Relaxed surfaces of Sr2NiMoO6 (I4/m)

Miller indices refer to the conventional cell with roughly a = 5.5 Å, c = 7.9 Å. A slab's termination, or an adsorbate's site, needn't be the most stable one. Unless it was free, the lattice is the bulk crystal's, which may come from another functional.

A (101) slab with H2O added as an adsorbate (2 H, 8 Mo, 8 Ni, 49 O and 16 Sr atoms, net moment 2 μB), relaxed in r2SCAN+U with the first 22 atoms held:
83
Lattice="-11.0822 0 0 -5.5411 -9.6882 0 0 0 24.4907" pbc="T T F"
Ni -16.53 -9.675 6.977
Ni -10.992 -9.673 6.976
O -14.825 -9.218 7.395
O -9.287 -9.213 7.396
O -11.364 -1.706 7.51
O -5.822 -1.702 7.513
O -9.686 -3.855 7.585
O -4.144 -3.851 7.583
O -12.241 -8.53 7.665
O -6.699 -8.537 7.67
O -14.166 -6.601 7.674
O -8.613 -6.6 7.675
O -12.384 -4.251 7.746
O -6.844 -4.244 7.741
Sr -11.071 -6.368 7.757
Sr -5.539 -6.37 7.756
Sr -8.299 -1.763 7.84
Sr -2.76 -1.759 7.839
Mo -11.08 -3.319 8.576
Mo -5.538 -3.318 8.574
Mo -13.852 -8.049 8.691
Mo -8.31 -8.05 8.693
O -15.427 -7.679 9.684
O -9.873 -7.635 9.696
O -13.636 -9.674 9.772
O -8.146 -9.676 9.815
O -5.298 -4.858 9.8
O -10.844 -4.839 9.799
Sr -8.307 -4.807 9.825
Sr -2.754 -4.793 9.82
O -12.493 -2.617 9.85
O -6.938 -2.613 9.824
O -4.275 -2.356 9.796
O -9.837 -2.313 9.756
O -12.728 -7.091 9.889
O -7.174 -7.109 9.864
Sr -11.15 -0.146 10.093
Sr -5.549 -0.13 10.127
Ni -5.544 -6.57 10.955
Ni -11.075 -6.491 11.001
Ni -8.323 -1.647 10.972
Ni -2.785 -1.688 11.061
Sr -11.038 -3.193 11.906
Sr -5.555 -3.18 11.908
Sr -13.802 -8.295 12.124
Sr -8.383 -8.245 12.131
O -5.822 -8.209 12.125
O -3.873 -6.035 12.067
O -9.417 -5.866 12.097
O -8.514 -3.333 12.139
O -11.222 -8.16 12.173
O -6.753 -5.497 12.19
O -6.832 -0.966 12.194
O -9.698 -0.737 12.181
O -12.283 -5.311 12.279
O -1.272 -1.025 12.265
O -4.196 -0.809 12.262
O -2.993 -3.374 12.391
Mo -8.19 -4.908 13.232
Mo -13.938 -5.097 13.257
Mo -5.536 -9.672 13.401
Mo -5.616 -0.004 13.489
O -15.356 -8.67 14.199
Sr -10.917 -6.557 14.178
O -6.898 -3.828 14.202
Sr -8.264 -1.652 14.158
O -12.603 -8.998 14.267
O -9.805 -8.818 14.316
Sr -5.723 -6.692 14.347
O -9.767 -4.268 14.349
Sr -2.807 -1.444 14.261
O -6.938 -9.07 14.378
O -13.359 -6.37 14.353
O -8.141 -6.304 14.384
O -4.32 -4.727 14.421
O -10.804 -1.529 14.562
O -5.683 -1.49 14.647
O -12.819 -3.787 14.849
Ni -5.281 -3.249 14.959
Ni -11.047 -3.246 15.121
H -2.329 -3.831 15.619
O -3.899 -2.758 16.1
H -4.324 -2.176 16.738

A (101) slab with H2O added as an adsorbate (2 H, 8 Mo, 8 Ni, 49 O and 16 Sr atoms), relaxed in r2SCAN+U with the first 22 atoms held:
83
Lattice="-11.0822 0 0 -5.5411 -9.6882 0 0 0 24.4907" pbc="T T F"
Ni -16.53 -9.675 6.977
Ni -10.992 -9.673 6.976
O -14.825 -9.218 7.395
O -9.287 -9.213 7.396
O -11.364 -1.706 7.51
O -5.822 -1.702 7.513
O -9.686 -3.855 7.585
O -4.144 -3.851 7.583
O -12.241 -8.53 7.665
O -6.699 -8.537 7.67
O -14.166 -6.601 7.674
O -8.613 -6.6 7.675
O -12.384 -4.251 7.746
O -6.844 -4.244 7.741
Sr -11.071 -6.368 7.757
Sr -5.539 -6.37 7.756
Sr -8.299 -1.763 7.84
Sr -2.76 -1.759 7.839
Mo -11.08 -3.319 8.576
Mo -5.538 -3.318 8.574
Mo -13.852 -8.049 8.691
Mo -8.31 -8.05 8.693
O -15.42 -7.674 9.708
O -9.872 -7.638 9.692
O -13.632 -9.681 9.783
O -8.132 -9.671 9.776
O -5.316 -4.856 9.789
O -10.848 -4.837 9.815
Sr -8.31 -4.816 9.795
Sr -2.765 -4.806 9.8
O -12.488 -2.583 9.792
O -9.835 -2.318 9.769
O -4.3 -2.326 9.771
O -12.715 -7.107 9.871
O -7.174 -7.12 9.908
O -6.96 -2.646 9.857
Sr -11.118 -0.14 10.075
Sr -5.574 -0.125 10.136
Ni -11.059 -6.547 11.008
Ni -5.541 -6.517 11.009
Ni -8.323 -1.649 10.994
Ni -2.773 -1.645 10.968
O -3.866 -5.893 11.943
Sr -11.194 -3.182 11.874
Sr -5.447 -3.208 11.948
Sr -13.835 -8.234 12.127
O -2.838 -3.352 12.101
O -11.292 -8.244 12.163
Sr -8.313 -8.229 12.196
O -9.438 -5.955 12.173
O -12.282 -5.473 12.247
O -6.801 -5.377 12.243
O -8.709 -3.385 12.223
O -1.274 -0.95 12.172
O -4.129 -0.775 12.225
O -9.677 -0.685 12.152
O -5.718 -8.138 12.324
O -6.797 -1.067 12.274
Mo -13.871 -4.988 13.197
Mo -8.283 -4.866 13.228
Mo -0.019 0 13.412
Mo -5.494 -0.106 13.496
O -4.328 -4.311 14.075
Sr -2.711 -1.754 14.15
Sr -11.278 -6.714 14.198
O -13.766 -6.492 14.227
Sr -8.345 -1.485 14.188
O -9.794 -8.737 14.288
O -7.71 -6.619 14.257
O -10.821 -1.82 14.311
O -12.464 -9.135 14.38
O -15.332 -8.977 14.429
O -7.273 -3.758 14.374
O -6.951 -9.361 14.481
O -12.718 -4.002 14.488
O -5.276 -1.672 14.546
Sr -5.253 -6.631 14.637
O -9.726 -4.817 14.575
H -8.289 -7.025 14.908
Ni -10.992 -3.527 14.939
Ni -5.593 -3.478 15.267
O -5.555 -4.959 16.474
H -6.297 -4.972 17.082

A (101) slab (8 Mo, 8 Ni, 48 O and 16 Sr atoms), relaxed in r2SCAN+U with the first 22 atoms held:
80
Lattice="-11.0822 0 0 -5.5411 -9.6882 0 0 0 24.4907" pbc="T T F"
Ni -16.53 -9.675 6.977
Ni -10.992 -9.673 6.976
O -14.825 -9.218 7.395
O -9.287 -9.213 7.396
O -11.364 -1.706 7.51
O -5.822 -1.702 7.513
O -9.686 -3.855 7.585
O -4.144 -3.851 7.583
O -12.241 -8.53 7.665
O -6.699 -8.537 7.67
O -14.166 -6.601 7.674
O -8.613 -6.6 7.675
O -12.384 -4.251 7.746
O -6.844 -4.244 7.741
Sr -11.071 -6.368 7.757
Sr -5.539 -6.37 7.756
Sr -8.299 -1.763 7.84
Sr -2.76 -1.759 7.839
Mo -11.08 -3.319 8.576
Mo -5.538 -3.318 8.574
Mo -13.852 -8.049 8.691
Mo -8.31 -8.05 8.693
O -15.418 -7.66 9.704
O -9.877 -7.658 9.702
O -13.648 -9.676 9.78
O -8.107 -9.676 9.782
O -10.843 -4.849 9.809
O -5.305 -4.849 9.804
O -12.479 -2.613 9.83
O -6.937 -2.614 9.83
O -9.825 -2.332 9.766
O -4.284 -2.332 9.767
O -12.723 -7.097 9.886
O -7.182 -7.098 9.889
Sr -8.301 -4.795 9.853
Sr -2.761 -4.795 9.852
Sr -11.117 -0.141 10.088
Sr -5.576 -0.142 10.087
Ni -11.086 -6.519 10.994
Ni -5.544 -6.519 10.994
Ni -8.315 -1.675 10.994
Ni -2.774 -1.675 10.994
Sr -11.054 -3.21 11.903
Sr -5.513 -3.21 11.902
Sr -13.869 -8.243 12.138
Sr -8.327 -8.244 12.139
O -9.448 -5.943 12.102
O -3.907 -5.942 12.101
O -11.325 -8.189 12.181
O -5.784 -8.19 12.181
O -8.522 -3.363 12.207
O -2.982 -3.363 12.207
O -6.804 -1.019 12.22
O -1.264 -1.019 12.221
O -9.692 -0.737 12.158
O -4.151 -0.736 12.157
O -12.296 -5.381 12.286
O -6.754 -5.381 12.285
Mo -13.863 -4.989 13.297
Mo -8.321 -4.989 13.297
Mo -11.091 -0.033 13.413
Mo -5.55 -0.032 13.412
Sr -8.33 -1.59 14.149
Sr -2.788 -1.59 14.149
O -15.328 -8.793 14.247
O -9.787 -8.793 14.247
Sr -11.096 -6.671 14.23
Sr -5.555 -6.672 14.232
O -13.554 -6.437 14.316
O -8.012 -6.436 14.317
O -9.934 -4.504 14.318
O -4.394 -4.505 14.318
O -12.486 -9.186 14.401
O -6.945 -9.185 14.401
O -10.809 -1.649 14.474
O -5.268 -1.648 14.474
O -12.89 -3.822 14.595
O -7.348 -3.822 14.595
Ni -11.184 -3.365 15.013
Ni -5.642 -3.364 15.013
